Relaxed structures: P63/mmc Ti2GaC(0001) on Fm-3m NbC(100)

6 cells of Ti2GaC(0001) on 5 of NbC(100), with [11-20] along [011]; the film is strained by +3.3% and −0.6% in the plane and −0.5% along its normal. The learned potential PET-MAD placed the film on the substrate, for up to three pairs of terminations. DFT then relaxed up to 6 Å on each side of the interface, with the rest of the substrate held and the rest of the film rigid, and the same atoms of each slab alone.

The interface (42 C, 12 Ga, 30 Nb and 24 Ti atoms), relaxed in r2SCAN+rVV10:
108
Lattice="3.1643 0 0 0 15.8217 0 0 0 38.4" pbc="T T F"
C 0.004 0 6.956
C 0.004 3.164 6.956
C 0.004 6.329 6.956
C 0.004 9.493 6.956
C 0.004 12.657 6.956
Nb 1.586 1.585 7.173
Nb 1.586 4.749 7.173
Nb 1.586 7.913 7.173
Nb 1.586 11.078 7.173
Nb 1.586 14.242 7.173
C 1.584 1.581 9.237
C 1.584 4.746 9.237
C 1.584 7.91 9.237
C 1.584 11.075 9.237
C 1.584 14.239 9.237
Nb 0.002 0 9.293
Nb 0.002 3.164 9.293
Nb 0.002 6.329 9.293
Nb 0.002 9.493 9.293
Nb 0.002 12.657 9.293
C 0 0 11.49
Nb 1.582 1.582 11.49
C 0 3.164 11.49
Nb 1.582 4.747 11.49
C 0 6.329 11.49
Nb 1.582 7.911 11.49
C 0 9.493 11.49
Nb 1.582 11.075 11.49
C 0 12.657 11.49
Nb 1.582 14.239 11.49
Nb 0.001 0.019 13.718
C 1.582 1.587 13.691
C 1.582 11.072 13.689
Nb 0.001 12.639 13.72
C 1.582 14.24 13.706
Nb 0.001 3.165 13.754
C 1.582 4.752 13.759
Nb 0 6.324 13.792
C 1.582 7.904 13.753
Nb 0 9.497 13.751
Nb 1.582 1.553 15.908
Nb 1.582 7.887 15.943
Nb 1.581 11.088 15.905
C 0 12.659 15.913
Nb 1.582 14.244 15.883
C 0 15.818 15.905
C 0 3.169 15.967
Nb 1.582 4.78 15.974
C 0 6.33 16.048
C 0 9.493 15.956
Nb 3.164 9.608 18.043
Nb 0 12.679 18.005
Nb 0 15.795 18.009
Nb 0 3.052 18.053
C 1.582 1.511 18.213
Nb 0.001 6.335 18.24
C 1.582 11.139 18.208
C 1.582 14.226 18.686
C 1.583 4.723 18.843
C 1.583 7.927 18.957
Ti 1.583 1.105 20.389
Ti 1.583 11.509 20.4
Ti 0.001 3.963 20.549
Ti 0.001 8.72 20.53
Ti 0.001 14.263 20.458
Ti 1.583 6.336 20.616
C 0.001 2.01 21.558
C 1.583 9.787 21.647
C 0.001 12.455 21.56
C 1.583 15.142 21.626
C 1.583 4.609 21.821
C 0.001 7.173 21.829
Ti 0.001 0.193 22.718
Ti 0.001 10.696 22.724
Ti 1.583 13.337 22.72
Ti 1.583 2.791 22.76
Ti 0.001 5.443 22.909
Ti 1.583 8.101 22.879
Ga 1.583 1.029 24.963
Ga 0.001 3.666 24.963
Ga 1.583 6.303 24.963
Ga 0.001 8.94 24.963
Ga 1.583 11.577 24.963
Ga 0.001 14.214 24.963
Ti 0.003 0.168 27.111
Ti 1.585 2.805 27.111
Ti 0.003 5.442 27.111
Ti 1.585 8.079 27.111
Ti 0.003 10.716 27.111
Ti 1.585 13.353 27.111
C 0.004 1.927 28.244
C 1.586 4.564 28.244
C 0.004 7.201 28.244
C 1.586 9.838 28.244
C 0.004 12.475 28.244
C 1.586 15.112 28.244
Ti 1.586 1.053 29.388
Ti 0.004 3.69 29.388
Ti 1.586 6.327 29.388
Ti 0.004 8.964 29.388
Ti 1.586 11.601 29.388
Ti 0.004 14.238 29.388
Ga 0.004 0.194 31.5
Ga 1.586 2.831 31.5
Ga 0.004 5.468 31.5
Ga 1.586 8.104 31.5
Ga 0.004 10.741 31.5
Ga 1.586 13.378 31.5

The strained slab of P63/mmc Ti2GaC(0001) alone (12 C, 12 Ga and 24 Ti atoms), relaxed in r2SCAN+rVV10:
48
Lattice="3.1643 0 0 0 15.8217 0 0 0 24" pbc="T T F"
Ti 1.587 1.071 6.525
Ti 0.005 3.708 6.525
Ti 1.587 6.345 6.525
Ti 0.005 8.982 6.526
Ti 1.587 11.619 6.526
Ti 0.005 14.256 6.525
C 0.005 1.943 7.613
C 1.587 4.58 7.613
C 0.005 7.217 7.613
C 1.587 9.854 7.613
C 0.005 12.491 7.613
C 1.587 15.128 7.613
Ti 0.005 0.182 8.777
Ti 1.587 2.819 8.777
Ti 0.005 5.456 8.777
Ti 1.587 8.093 8.777
Ti 0.005 10.73 8.777
Ti 1.587 13.367 8.777
Ga 1.585 1.032 10.934
Ga 0.003 3.669 10.934
Ga 1.585 6.306 10.934
Ga 0.003 8.943 10.934
Ga 1.585 11.58 10.934
Ga 0.003 14.217 10.934
Ti 0.005 0.171 13.082
Ti 1.587 2.808 13.082
Ti 0.005 5.445 13.082
Ti 1.587 8.082 13.082
Ti 0.005 10.719 13.082
Ti 1.587 13.356 13.082
C 0.006 1.93 14.215
C 1.588 4.567 14.215
C 0.006 7.204 14.215
C 1.588 9.841 14.215
C 0.006 12.478 14.215
C 1.588 15.115 14.215
Ti 1.589 1.056 15.359
Ti 0.006 3.693 15.359
Ti 1.589 6.33 15.359
Ti 0.006 8.967 15.359
Ti 1.589 11.604 15.359
Ti 0.006 14.241 15.359
Ga 0.006 0.197 17.471
Ga 1.589 2.834 17.471
Ga 0.006 5.47 17.471
Ga 1.589 8.107 17.471
Ga 0.006 10.744 17.471
Ga 1.589 13.381 17.471
